Relaxed structures from a DFT study of interstitial O in a stack of monoclinic HfO2(001) between TaC(001) electrodes

They can include metastable forms and reference structures, such as a clean host or a free molecule. Learned potentials proposed many of the starting structures, and made any amorphous part.

A periodic cell (C65Hf60O121Ta65), relaxed in r2SCAN:
311
Lattice="11.465 0 0 0.1213 11.555 0 0.0955 0.932 28.1631" pbc="T T T"
C 9.163 0.081 0.042
Ta 11.373 0.499 0.028
C 10.888 2.719 0
C 3.84 3.562 0.001
C 1.226 5.373 0.024
Ta 3.369 5.728 0.046
Ta 7.944 6.668 0.022
Ta 0.87 7.579 0.045
Ta 5.167 8.564 0.019
Ta 4.238 1.353 0.061
Ta 8.791 2.327 0.081
Ta 1.605 3.155 0.094
Ta 6.089 3.963 0.077
C 4.867 10.716 0.077
Ta 7.098 11.22 0.075
Ta 10.509 4.974 0.199
Ta 5.644 6.242 2.116
Ta 10.044 7.259 2.131
Ta 7.479 8.951 2.143
C 11.36 0.49 2.215
Ta 2.101 0.887 2.202
C 4.306 1.369 2.219
Ta 6.53 1.842 2.187
C 8.726 2.275 2.241
Ta 10.913 2.673 2.226
C 1.67 3.147 2.229
Ta 3.888 3.57 2.231
C 6.083 4.047 2.236
C 3.454 5.811 2.204
C 7.838 6.721 2.165
C 0.828 7.606 2.227
Ta 3.06 8.072 2.189
C 5.263 8.495 2.186
C 9.684 9.428 2.163
Ta 0.432 9.809 2.227
C 2.644 10.262 2.199
Ta 4.842 10.724 2.246
C 7.06 11.164 2.223
Ta 9.281 11.594 2.235
Ta 8.265 4.516 2.272
C 10.499 4.957 2.256
Ta 1.258 5.423 2.311
C 9.803 7.386 4.231
C 2.113 0.919 4.442
Ta 4.333 1.385 4.438
C 6.508 1.831 4.445
Ta 1.694 3.111 4.43
C 3.888 3.589 4.45
Ta 6.106 4.071 4.443
C 8.316 4.515 4.446
Ta 10.537 4.682 4.436
Ta 3.511 5.789 4.441
C 5.634 6.252 4.432
Ta 7.744 6.777 4.372
C 3.077 8.039 4.415
Ta 5.229 8.47 4.448
C 7.444 8.963 4.429
Ta 9.664 9.491 4.395
C 0.439 9.827 4.429
C 4.851 10.712 4.441
Ta 7.059 11.132 4.442
Ta 11.376 0.527 4.467
Ta 8.701 2.236 4.462
C 10.949 2.652 4.504
C 1.301 5.321 4.477
Ta 1.025 7.657 4.456
Ta 2.646 10.286 4.465
C 9.258 11.654 4.453
O 10.695 6.689 5
Ta 8.364 4.542 6.62
C 7.904 6.719 6.644
Ta 3.092 7.989 6.642
C 9.689 9.373 6.649
Ta 0.372 9.75 6.625
Ta 4.918 10.722 6.631
C 7.079 11.16 6.643
C 11.378 0.467 6.701
Ta 2.152 0.968 6.673
C 4.318 1.371 6.653
Ta 6.48 1.843 6.696
C 8.729 2.272 6.674
C 1.684 3.14 6.707
Ta 3.842 3.576 6.667
C 6.102 4.046 6.652
Ta 1.263 5.325 6.681
C 3.48 5.801 6.695
Ta 5.729 6.246 6.739
C 0.883 7.589 6.717
C 5.286 8.486 6.671
Ta 7.539 8.925 6.747
C 2.651 10.248 6.664
Ta 9.26 11.569 6.662
Ta 10.969 2.7 6.825
C 10.531 4.891 6.754
Ta 10.038 7.176 6.947
Ta 2.64 10.176 8.713
Ta 11.444 0.478 8.841
Ta 4.26 1.283 8.829
Ta 8.738 2.274 8.816
Ta 6.066 3.976 8.809
C 8.291 4.468 8.839
Ta 5.221 8.558 8.81
Ta 9.77 9.518 8.85
Ta 7.086 11.253 8.798
C 2.163 0.922 8.923
C 6.495 1.83 8.928
Ta 1.7 3.177 8.917
C 3.872 3.582 8.86
Ta 10.514 4.887 8.921
Ta 3.466 5.829 8.881
Ta 7.84 6.547 8.859
Ta 0.921 7.597 8.859
C 3.066 8.011 8.861
C 0.476 9.821 8.864
C 4.848 10.683 8.903
C 9.308 11.632 8.895
C 1.267 5.364 8.98
C 5.664 6.223 8.992
C 7.516 9.011 8.98
C 10.012 7.13 9.075
C 10.921 2.685 9.182
O 4.409 1.438 10.941
O 0.314 7.713 10.928
O 8.409 2.416 10.972
O 7.81 6.471 10.957
O 5.706 8.396 10.954
O 9.691 9.709 11.024
O 7.083 11.373 11.05
O 0.952 11.659 10.995
Hf 6.413 1.865 11.137
O 1.75 2.944 11.13
O 6.049 3.981 11.136
O 3.714 5.657 11.058
Hf 5.792 6.005 11.164
Hf 7.561 9.449 11.164
O 10.327 5.027 11.286
Hf 9.805 6.984 11.345
O 2.973 8.723 11.307
Hf 10.189 2.987 11.428
Hf 2.558 1.043 11.644
Hf 10.991 10.844 12.043
Hf 2.7 4.365 12.238
Hf 1.578 7.923 12.35
O 10.299 1.171 12.425
Hf 4.529 9.102 12.426
O 8.461 8.241 12.567
O 3.628 10.92 12.633
O 1.702 5.995 12.798
O 3.268 2.485 13.197
O 5.444 7.203 13.207
O 0.812 9.628 13.208
O 6.419 9.802 13.313
O 1.5 0.638 13.513
O 6.035 1.548 13.523
O 9.231 3.152 13.475
O 11.045 7.304 13.515
O 4.203 4.822 13.656
O 1.064 3.864 13.789
O 8.139 6.07 13.921
O 3.248 8.471 13.927
O 10.172 10.778 13.962
Hf 7.333 7.864 14.181
Hf 9.546 1.254 14.354
Hf 4.936 3.077 14.416
Hf 2.486 10.555 14.382
Hf 0.436 5.716 14.489
Hf 6.277 11.342 14.698
Hf 1.699 2.237 14.769
Hf 4.152 6.641 14.826
Hf 10.85 9.026 14.835
Hf 8.506 4.429 14.863
O 11.189 1.794 15.229
O 6.555 3.99 15.211
O 4.319 11.072 15.174
O 2.098 6.339 15.321
O 8.896 8.616 15.253
O 8.163 11.761 15.492
O 10.462 4.762 15.696
O 3.574 2.481 15.79
O 5.992 7.028 15.792
O 1.304 9.411 15.78
O 6.609 9.621 16.04
O 8.904 2.565 16.068
O 11.286 7.21 16.139
O 2.094 11.876 16.066
O 4.343 5.005 16.246
O 5.796 1.067 16.412
O 1.306 3.314 16.588
O 3.686 7.868 16.553
O 10.497 10.121 16.62
O 8.218 5.452 16.724
Hf 3.843 0.571 17.017
Hf 10.764 2.909 17.022
Hf 8.487 9.775 16.971
Hf 6.206 5.208 17.104
Hf 1.702 7.536 17.051
Hf 7.541 1.597 17.33
Hf 5.396 8.525 17.398
Hf 0.788 10.821 17.42
Hf 3.037 3.948 17.474
Hf 9.94 6.234 17.453
O 11.213 1.076 17.773
O 8.961 7.994 17.826
O 4.469 10.342 17.808
O 6.676 3.388 17.865
O 2.159 5.77 17.919
O 8.564 11.483 18.244
O 3.888 2.214 18.366
O 10.835 4.544 18.377
O 6.268 6.834 18.443
O 1.716 9.15 18.409
O 9.278 2.485 18.649
O 2.482 11.695 18.626
O 7.056 9.4 18.66
O 4.761 4.749 18.833
O 0.15 7.105 18.758
O 6.475 1.242 19.161
O 4.302 8.197 19.222
O 1.964 3.623 19.263
O 11.257 10.539 19.272
O 8.914 5.929 19.353
Hf 10.128 0.76 19.584
Hf 3.369 10.008 19.628
Hf 5.638 3.053 19.694
Hf 1.074 5.436 19.692
Hf 7.938 7.724 19.686
Hf 2.387 1.769 19.988
Hf 9.357 4.09 20.036
Hf 7.101 11.027 20.019
Hf 4.814 6.448 20.126
Hf 0.184 8.732 20.118
O 0.377 1.5 20.377
O 9.647 8.534 20.389
O 5.104 10.709 20.435
O 2.821 6.056 20.544
O 7.373 3.668 20.554
O 4.265 2.082 20.939
O 8.971 11.277 20.887
O 11.23 4.381 20.991
O 6.7 6.668 21.089
O 2.091 9.021 21.062
O 9.584 2.194 21.243
O 2.796 11.483 21.197
O 7.345 9.18 21.278
O 0.567 6.829 21.39
O 5.166 4.481 21.544
O 2.009 2.794 21.84
O 4.407 7.604 21.832
O 6.73 12.192 21.866
O 9.032 4.916 21.989
O 11.257 9.714 22.002
Hf 4.715 11.811 22.197
Hf 11.461 2.488 22.254
Hf 2.46 7.184 22.325
Hf 9.202 9.493 22.276
Hf 7.077 4.754 22.385
Hf 8.302 1.444 22.633
Hf 3.668 3.478 22.623
Hf 10.791 5.722 22.718
Hf 1.553 10.536 22.674
O 9.603 7.449 22.77
Hf 6.143 8.157 22.767
O 3.131 5.429 23.146
O 0.589 12.286 23.073
O 5.291 10.092 23.178
O 4.537 1.872 23.52
O 7.238 3.045 23.507
O 9.155 11.299 23.459
O 0.22 4.045 23.575
O 6.929 6.349 23.717
O 2.421 8.839 23.729
O 3.233 11.427 23.696
O 9.936 2.161 23.853
O 7.829 9.012 23.878
O 1.031 6.671 24.052
O 4.952 7.925 24.414
O 2.767 3.333 24.526
O 9.83 5.414 24.628
Hf 8.795 7.134 24.641
O 0.616 10.368 24.609
Hf 4.054 9.779 24.801
Hf 10.706 11.822 24.804
Hf 2.253 5.244 25.026
Hf 0.682 8.456 25.149
Hf 3.242 1.463 25.178
O 10.283 8.245 25.192
Hf 10.624 3.558 25.426
Hf 6.769 2.729 25.895
Hf 5.664 6.685 25.868
Hf 7.607 10.172 25.854
O 7.229 12.179 25.907
O 11.391 1.668 25.974
O 6.183 4.764 25.982
O 3.59 6.345 25.997
O 9.613 10.67 26.042
O 4.756 2.155 26.122
O 8.754 3.173 26.114
O 0.913 4.379 26.136
O 7.536 7.749 26.086
O 5.578 9.81 26.067
O 3.11 11.183 26.08
C 2.207 1.88 27.999
C 6.634 2.746 28.114
C 8.407 5.446 28.146
C 5.709 7.144 28.051
C 10.181 8.088 28.065
C 3.158 8.968 28.053
C 7.582 9.921 28.052
C 0.542 10.774 28.08
Ta 2.708 11.2 28.141
Ta 9.862 10.372 28.153

A periodic cell (C65Hf60O121Ta65), relaxed in r2SCAN:
311
Lattice="11.465 0 0 0.1213 11.555 0 0.0955 0.932 28.1631" pbc="T T T"
C 9.208 0.085 0.042
Ta 11.426 0.514 0.036
C 10.899 2.722 0.024
C 3.84 3.552 0.011
C 8.329 4.566 0.05
Ta 3.358 5.642 0.03
Ta 0.921 7.588 0.026
Ta 5.161 8.465 0.016
Ta 2.667 10.308 -0.002
Ta 4.256 1.408 0.072
Ta 8.83 2.245 0.091
Ta 1.581 3.141 0.102
Ta 6.211 4.068 0.118
C 4.907 10.716 0.075
Ta 7.053 11.163 0.065
Ta 10.506 4.959 0.219
C 8.085 7.041 1.895
Ta 5.45 6.22 2.115
Ta 7.589 9.102 2.084
C 11.388 0.486 2.236
Ta 2.134 0.913 2.212
C 4.316 1.365 2.239
Ta 6.516 1.769 2.216
C 3.424 5.795 2.232
Ta 10.243 7.252 2.202
C 0.896 7.619 2.213
Ta 3.031 8.051 2.229
C 5.318 8.461 2.187
C 9.754 9.43 2.199
Ta 0.469 9.823 2.23
C 2.674 10.265 2.219
C 7.061 11.198 2.247
Ta 9.169 0.098 2.268
C 8.739 2.19 2.28
Ta 10.913 2.679 2.272
C 1.661 3.136 2.258
Ta 3.872 3.564 2.254
C 6.071 3.994 2.259
Ta 8.317 4.229 2.303
C 10.478 4.959 2.266
Ta 1.307 5.392 2.275
Ta 4.865 10.681 2.252
O 7.473 6.123 2.71
Ta 10.469 4.939 4.447
C 3.071 8.023 4.425
Ta 5.321 8.414 4.43
C 7.495 8.908 4.428
C 0.449 9.821 4.444
C 4.862 10.68 4.449
Ta 11.416 0.478 4.484
C 2.111 0.922 4.46
Ta 4.29 1.39 4.458
C 6.517 1.794 4.472
Ta 8.761 2.221 4.502
C 10.936 2.699 4.521
Ta 1.631 3.109 4.464
C 3.876 3.58 4.47
Ta 6.107 4.054 4.469
C 8.309 4.449 4.501
C 1.24 5.356 4.479
Ta 3.472 5.767 4.479
C 5.647 6.236 4.484
C 10.086 7.15 4.457
Ta 0.838 7.6 4.476
Ta 9.681 9.36 4.463
Ta 2.668 10.284 4.471
Ta 7.044 11.102 4.455
C 9.291 11.58 4.474
Ta 7.897 6.752 4.677
Ta 3.058 7.986 6.621
Ta 0.386 9.801 6.648
Ta 4.903 10.68 6.642
C 11.375 0.472 6.702
Ta 2.123 0.955 6.701
C 4.308 1.36 6.672
Ta 6.503 1.814 6.716
C 8.728 2.253 6.693
C 1.675 3.138 6.719
Ta 3.868 3.593 6.681
C 6.081 4.025 6.684
Ta 8.293 4.449 6.679
C 10.515 4.924 6.726
Ta 1.281 5.342 6.693
C 3.456 5.794 6.699
C 7.886 6.695 6.734
Ta 10.099 7.16 6.742
C 0.84 7.579 6.678
C 5.277 8.469 6.669
C 9.692 9.376 6.671
C 2.652 10.244 6.673
C 7.074 11.148 6.66
Ta 9.28 11.586 6.681
Ta 10.936 2.697 6.805
Ta 5.628 6.24 6.756
Ta 7.521 8.952 6.758
Ta 2.646 10.152 8.732
Ta 4.251 1.276 8.843
Ta 8.735 2.28 8.846
Ta 6.049 3.967 8.843
Ta 7.881 6.575 8.845
Ta 0.848 7.581 8.836
C 3.05 8 8.845
Ta 5.241 8.548 8.82
Ta 9.757 9.476 8.835
Ta 7.069 11.238 8.817
Ta 11.447 0.468 8.856
C 2.155 0.916 8.945
C 6.492 1.82 8.949
Ta 1.691 3.18 8.917
C 3.86 3.574 8.885
C 8.294 4.464 8.877
Ta 10.527 4.914 8.884
Ta 3.433 5.837 8.899
C 0.468 9.808 8.871
C 4.841 10.669 8.919
C 9.304 11.613 8.918
C 1.253 5.366 8.983
C 5.674 6.224 9.006
C 10.034 7.126 9.025
C 7.51 9 8.992
C 10.909 2.7 9.19
O 0.3 7.692 10.913
O 4.405 1.429 10.954
O 8.407 2.405 10.991
O 7.822 6.523 10.961
O 5.693 8.389 10.961
O 9.688 9.609 11.019
O 0.933 11.648 11.001
O 1.721 2.946 11.137
O 3.717 5.687 11.06
O 7.089 11.356 11.069
Hf 6.41 1.857 11.15
O 6.044 3.984 11.16
Hf 5.801 6.011 11.173
Hf 7.546 9.427 11.181
O 10.315 5.05 11.333
O 2.951 8.774 11.28
Hf 10.185 3.007 11.434
Hf 9.806 7.007 11.406
Hf 2.541 1.049 11.636
Hf 10.95 10.838 12.017
Hf 2.687 4.378 12.222
Hf 1.572 7.941 12.322
O 10.294 1.177 12.418
Hf 4.511 9.114 12.42
O 8.446 8.256 12.613
O 3.618 10.931 12.635
O 1.694 6.014 12.783
O 3.254 2.499 13.187
O 5.424 7.219 13.214
O 0.784 9.635 13.186
O 6.394 9.806 13.31
O 1.491 0.647 13.508
O 6.021 1.551 13.53
O 9.215 3.155 13.473
O 11.009 7.307 13.477
O 4.186 4.834 13.642
O 1.056 3.878 13.778
O 8.104 6.082 13.928
O 3.218 8.474 13.902
O 10.139 10.776 13.937
Hf 7.299 7.885 14.213
Hf 9.531 1.259 14.344
Hf 4.918 3.092 14.405
Hf 2.468 10.565 14.373
Hf 0.418 5.724 14.465
Hf 6.259 11.35 14.694
Hf 1.688 2.246 14.759
Hf 4.13 6.644 14.816
Hf 10.83 9.036 14.822
Hf 8.489 4.438 14.855
O 11.176 1.8 15.216
O 6.54 3.993 15.202
O 4.303 11.066 15.171
O 2.077 6.344 15.306
O 8.89 8.614 15.26
O 8.149 11.758 15.49
O 10.451 4.77 15.679
O 3.566 2.479 15.78
O 5.969 7.021 15.794
O 1.286 9.416 15.764
O 6.602 9.599 16.017
O 8.891 2.567 16.058
O 11.27 7.219 16.114
O 2.081 11.882 16.058
O 4.327 5.001 16.227
O 5.785 1.052 16.416
O 3.668 7.877 16.536
O 1.295 3.316 16.578
O 10.484 10.137 16.602
O 8.206 5.452 16.721
Hf 3.83 0.571 17.011
Hf 10.751 2.914 17.008
Hf 1.683 7.541 17.037
Hf 8.475 9.782 16.964
Hf 6.19 5.208 17.094
Hf 7.532 1.598 17.324
Hf 9.928 6.241 17.439
Hf 5.379 8.524 17.392
Hf 0.776 10.828 17.41
Hf 3.025 3.949 17.463
O 11.204 1.084 17.763
O 6.658 3.385 17.847
O 8.954 8.003 17.818
O 4.461 10.344 17.802
O 2.15 5.775 17.903
O 8.558 11.487 18.243
O 3.879 2.217 18.358
O 10.826 4.551 18.361
O 6.258 6.838 18.432
O 1.705 9.156 18.396
O 9.269 2.491 18.636
O 7.043 9.408 18.646
O 2.473 11.698 18.619
O 0.142 7.113 18.739
O 4.751 4.754 18.815
O 6.47 1.247 19.159
O 4.288 8.2 19.211
O 1.957 3.628 19.253
O 8.911 5.94 19.339
O 11.247 10.547 19.26
Hf 10.121 0.768 19.575
Hf 3.362 10.012 19.62
Hf 5.627 3.057 19.681
Hf 1.071 5.445 19.677
Hf 7.929 7.732 19.675
Hf 2.384 1.773 19.981
Hf 9.353 4.1 20.019
Hf 7.093 11.031 20.015
Hf 4.807 6.451 20.115
Hf 0.176 8.74 20.107
O 0.373 1.506 20.365
O 9.639 8.547 20.375
O 5.096 10.709 20.431
O 7.366 3.684 20.522
O 2.814 6.061 20.532
O 4.262 2.084 20.933
O 8.966 11.287 20.886
O 11.23 4.385 20.975
O 6.69 6.678 21.068
O 2.085 9.027 21.052
O 9.578 2.204 21.231
O 2.793 11.489 21.192
O 7.338 9.186 21.267
O 0.563 6.838 21.371
O 5.155 4.487 21.522
O 2.008 2.798 21.829
O 4.399 7.609 21.821
O 6.725 12.192 21.861
O 9.03 4.934 21.963
O 11.252 9.726 21.991
Hf 11.46 2.494 22.239
Hf 4.709 11.811 22.195
Hf 2.455 7.19 22.317
Hf 9.197 9.509 22.26
Hf 7.073 4.759 22.356
Hf 8.293 1.455 22.623
Hf 3.666 3.481 22.615
Hf 10.792 5.726 22.695
O 9.616 7.464 22.749
Hf 1.555 10.535 22.669
Hf 6.129 8.163 22.76
O 3.121 5.431 23.134
O 0.589 12.292 23.058
O 5.289 10.096 23.182
O 4.537 1.873 23.515
O 7.245 3.059 23.465
O 9.134 11.31 23.472
O 0.228 4.055 23.558
O 6.916 6.35 23.682
O 2.416 8.841 23.722
O 3.23 11.426 23.699
O 9.942 2.173 23.838
O 7.832 9.019 23.856
O 1.016 6.676 24.037
O 4.94 7.925 24.411
O 2.764 3.334 24.518
O 9.818 5.406 24.595
Hf 8.782 7.125 24.595
O 0.611 10.369 24.597
Hf 4.059 9.78 24.818
Hf 10.722 11.845 24.787
Hf 2.228 5.24 25.011
Hf 0.663 8.459 25.138
Hf 3.257 1.47 25.176
O 10.261 8.223 25.215
Hf 10.619 3.563 25.403
Hf 7.637 10.215 25.807
Hf 5.648 6.69 25.882
O 7.237 12.204 25.928
O 11.403 1.681 25.969
Hf 6.77 2.757 25.954
O 6.224 4.787 26.02
O 3.572 6.319 25.992
O 7.512 7.714 26.034
O 9.646 10.699 26.037
O 4.76 2.185 26.126
O 8.769 3.173 26.127
O 0.902 4.361 26.131
O 5.611 9.813 26.061
O 3.138 11.2 26.091
C 2.226 1.886 28.006
Ta 8.232 7.816 28.04
C 3.188 8.979 28.047
C 7.653 9.944 28.005
C 6.649 2.77 28.137
C 5.713 7.149 28.063
C 10.286 8.129 28.081
C 0.598 10.795 28.084
C 1.321 6.295 28.157
Ta 9.94 10.456 28.152

A periodic cell (C65Hf60O121Ta65), relaxed in r2SCAN:
311
Lattice="11.465 0 0 0.1213 11.555 0 0.0955 0.932 28.1631" pbc="T T T"
C 9.178 0.069 0.047
Ta 11.387 0.482 0.038
C 10.886 2.719 0.023
C 3.833 3.553 0.002
C 8.319 4.548 0.043
Ta 3.366 5.644 0.034
C 10.085 7.161 0.037
Ta 0.932 7.592 0.03
Ta 5.126 8.538 -0.003
Ta 9.806 9.426 0.019
Ta 4.247 1.403 0.073
Ta 8.814 2.24 0.094
Ta 1.572 3.134 0.097
Ta 6.171 4.031 0.097
C 4.875 10.726 0.07
Ta 7.071 11.185 0.072
Ta 10.47 4.981 0.235
C 7.565 6.944 1.89
Ta 5.507 6.285 2.067
Ta 7.455 9.067 2.091
C 11.375 0.474 2.24
Ta 2.109 0.932 2.216
C 4.308 1.377 2.23
Ta 6.531 1.778 2.22
Ta 3.913 3.603 2.25
C 6.11 4.063 2.243
C 3.426 5.797 2.223
C 0.877 7.607 2.233
Ta 3.03 8.03 2.215
C 5.242 8.524 2.185
C 9.693 9.375 2.209
Ta 0.466 9.837 2.242
C 2.656 10.271 2.215
Ta 4.838 10.701 2.245
C 7.051 11.198 2.25
C 8.746 2.189 2.283
Ta 10.928 2.642 2.26
C 1.673 3.137 2.256
Ta 8.296 4.239 2.292
C 10.546 4.898 2.275
Ta 1.328 5.361 2.273
Ta 10.292 7.252 2.26
Ta 9.297 11.604 2.271
O 8.456 6.284 2.73
Ta 6.157 4.093 4.437
Ta 3.517 5.789 4.435
C 5.712 6.266 4.417
C 3.077 8.031 4.421
Ta 5.298 8.446 4.448
C 7.493 8.905 4.428
Ta 9.682 9.338 4.45
C 4.859 10.698 4.449
Ta 11.419 0.487 4.481
C 2.121 0.925 4.457
Ta 4.302 1.393 4.454
C 6.525 1.81 4.467
Ta 8.773 2.225 4.505
C 10.951 2.692 4.52
Ta 1.638 3.113 4.463
C 3.903 3.592 4.46
C 8.336 4.444 4.5
Ta 10.516 4.909 4.499
C 1.276 5.356 4.484
C 10.146 7.149 4.514
Ta 0.889 7.596 4.515
C 0.451 9.816 4.45
Ta 2.667 10.281 4.48
Ta 7.05 11.104 4.452
C 9.29 11.573 4.474
Ta 7.864 6.746 4.689
Ta 3.071 7.988 6.633
Ta 0.391 9.803 6.65
Ta 4.923 10.697 6.642
C 11.387 0.475 6.706
Ta 2.15 0.954 6.695
C 4.322 1.367 6.667
Ta 6.501 1.83 6.71
C 8.743 2.255 6.694
C 1.697 3.143 6.716
Ta 3.886 3.601 6.671
C 6.104 4.033 6.671
Ta 8.312 4.456 6.681
C 10.535 4.924 6.737
Ta 1.303 5.35 6.691
C 3.485 5.801 6.692
C 7.902 6.699 6.744
Ta 10.127 7.172 6.742
C 0.861 7.583 6.69
C 5.289 8.476 6.671
C 9.702 9.378 6.677
C 2.666 10.246 6.675
C 7.085 11.156 6.658
Ta 9.274 11.581 6.679
Ta 10.964 2.699 6.815
Ta 5.672 6.233 6.754
Ta 7.539 8.953 6.758
Ta 2.661 10.159 8.732
Ta 4.266 1.28 8.841
Ta 8.753 2.28 8.844
Ta 6.074 3.978 8.841
Ta 7.905 6.586 8.847
Ta 0.873 7.582 8.841
Ta 5.248 8.545 8.814
Ta 9.779 9.488 8.844
Ta 7.081 11.235 8.816
Ta 11.46 0.478 8.857
C 2.17 0.924 8.94
C 6.507 1.822 8.944
Ta 1.705 3.188 8.919
C 3.879 3.581 8.872
C 8.308 4.468 8.879
Ta 10.537 4.911 8.881
Ta 3.456 5.839 8.901
C 3.069 8.002 8.854
C 0.481 9.814 8.876
C 4.857 10.675 8.919
C 9.321 11.617 8.916
C 1.276 5.364 8.985
C 5.686 6.229 9.002
C 10.05 7.13 9.037
C 7.527 9.002 8.994
C 10.925 2.7 9.194
O 0.311 7.69 10.919
O 4.417 1.436 10.951
O 8.421 2.407 10.989
O 7.834 6.521 10.966
O 5.707 8.394 10.962
O 9.7 9.617 11.023
O 0.949 11.654 11.001
Hf 6.424 1.862 11.144
O 1.743 2.949 11.133
O 3.731 5.684 11.058
O 7.102 11.361 11.067
O 6.061 3.987 11.15
Hf 5.817 6.016 11.168
Hf 7.559 9.43 11.184
O 2.962 8.771 11.285
Hf 10.198 3.007 11.439
O 10.327 5.048 11.352
Hf 9.818 7.001 11.413
Hf 2.556 1.051 11.638
Hf 10.966 10.842 12.018
Hf 2.701 4.38 12.224
Hf 1.582 7.941 12.326
O 10.309 1.179 12.424
Hf 4.523 9.113 12.422
O 8.459 8.258 12.616
O 3.63 10.933 12.637
O 1.711 6.014 12.79
O 3.262 2.499 13.19
O 5.432 7.218 13.214
O 0.794 9.636 13.187
O 6.406 9.806 13.311
O 1.5 0.646 13.508
O 6.027 1.551 13.531
O 9.218 3.15 13.476
O 11.021 7.306 13.481
O 4.199 4.831 13.644
O 1.059 3.875 13.775
O 8.111 6.079 13.924
O 3.229 8.475 13.906
O 10.145 10.775 13.934
Hf 7.308 7.881 14.21
Hf 9.538 1.257 14.345
Hf 4.925 3.087 14.41
Hf 2.476 10.564 14.374
Hf 0.425 5.721 14.467
Hf 6.265 11.351 14.694
Hf 1.692 2.246 14.759
Hf 4.136 6.643 14.816
Hf 10.835 9.036 14.821
Hf 8.495 4.437 14.855
O 11.182 1.796 15.22
O 6.547 3.991 15.207
O 4.309 11.066 15.174
O 2.084 6.34 15.31
O 8.896 8.61 15.264
O 8.153 11.758 15.489
O 10.455 4.769 15.681
O 3.567 2.479 15.782
O 5.973 7.022 15.794
O 1.29 9.416 15.764
O 6.607 9.601 16.02
O 8.897 2.567 16.062
O 11.275 7.218 16.116
O 2.086 11.881 16.059
O 4.332 5 16.23
O 5.788 1.059 16.413
O 3.672 7.875 16.538
O 1.298 3.32 16.576
O 10.486 10.141 16.597
O 8.208 5.456 16.717
Hf 3.834 0.571 17.012
Hf 10.756 2.913 17.011
Hf 1.688 7.539 17.038
Hf 8.479 9.781 16.964
Hf 6.195 5.208 17.095
Hf 7.535 1.599 17.324
Hf 9.931 6.24 17.439
Hf 5.382 8.524 17.392
Hf 0.778 10.826 17.408
Hf 3.027 3.949 17.464
O 11.211 1.085 17.769
O 8.961 8.005 17.823
O 4.463 10.344 17.802
O 6.667 3.388 17.854
O 2.152 5.774 17.906
O 8.558 11.487 18.24
O 3.879 2.216 18.358
O 10.826 4.55 18.364
O 6.258 6.837 18.433
O 1.705 9.156 18.395
O 9.272 2.488 18.641
O 7.046 9.405 18.647
O 2.474 11.696 18.619
O 0.143 7.11 18.74
O 4.752 4.752 18.817
O 6.468 1.245 19.156
O 4.289 8.198 19.211
O 1.952 3.623 19.252
O 8.904 5.934 19.334
O 11.237 10.539 19.25
Hf 10.122 0.765 19.576
Hf 3.36 10.009 19.619
Hf 5.63 3.056 19.683
Hf 1.068 5.441 19.679
Hf 7.928 7.728 19.674
Hf 2.381 1.77 19.981
Hf 9.352 4.099 20.022
Hf 7.092 11.03 20.011
Hf 4.806 6.45 20.114
Hf 0.174 8.738 20.104
O 0.372 1.491 20.378
O 9.637 8.527 20.388
O 5.096 10.708 20.428
O 7.368 3.673 20.535
O 2.814 6.06 20.529
O 4.259 2.083 20.93
O 8.964 11.283 20.881
O 11.226 4.381 20.98
O 2.079 9.023 21.047
O 6.689 6.676 21.071
O 9.579 2.203 21.238
O 2.791 11.484 21.192
O 7.336 9.185 21.268
O 0.561 6.833 21.372
O 5.157 4.486 21.523
O 2.005 2.797 21.827
O 4.397 7.607 21.821
O 6.723 12.193 21.858
O 9.023 4.953 21.96
O 11.246 9.741 21.973
Hf 11.46 2.487 22.248
Hf 4.707 11.806 22.192
Hf 2.451 7.188 22.313
Hf 9.192 9.511 22.258
Hf 7.07 4.763 22.36
Hf 8.288 1.459 22.625
Hf 3.666 3.478 22.608
Hf 10.791 5.721 22.702
Hf 1.543 10.533 22.667
O 9.646 7.482 22.791
Hf 6.123 8.168 22.762
O 3.116 5.426 23.128
O 0.594 12.295 23.084
O 5.282 10.094 23.177
O 4.539 1.87 23.509
O 7.242 3.06 23.476
O 9.13 11.311 23.467
O 0.228 4.052 23.566
O 6.904 6.352 23.689
O 2.401 8.841 23.712
O 3.227 11.424 23.694
O 9.935 2.169 23.847
O 7.838 9.018 23.858
O 1.008 6.667 24.035
O 4.925 7.935 24.409
O 2.758 3.325 24.505
O 9.8 5.389 24.591
Hf 8.782 7.122 24.611
O 0.571 10.345 24.585
Hf 4.035 9.783 24.814
Hf 10.698 11.828 24.801
Hf 2.213 5.227 25
Hf 0.65 8.443 25.145
Hf 3.255 1.469 25.166
O 10.261 8.155 25.319
Hf 10.611 3.555 25.413
Hf 7.617 10.21 25.814
Hf 6.765 2.747 25.934
Hf 5.619 6.669 25.851
O 7.239 12.204 25.918
O 11.371 1.664 25.987
O 6.213 4.771 25.998
O 3.558 6.303 25.979
O 7.481 7.746 26.024
O 5.582 9.856 26.047
O 9.625 10.667 26.046
O 4.754 2.179 26.122
O 8.76 3.171 26.132
O 0.909 4.335 26.133
O 3.091 11.208 26.082
C 2.207 1.883 28.011
C 5.678 7.141 28.003
Ta 8.091 7.734 28.042
C 3.153 8.986 28.034
C 7.611 9.932 28.011
C 6.632 2.762 28.132
C 0.564 10.77 28.086
Ta 2.722 11.256 28.148
C 1.303 6.304 28.156
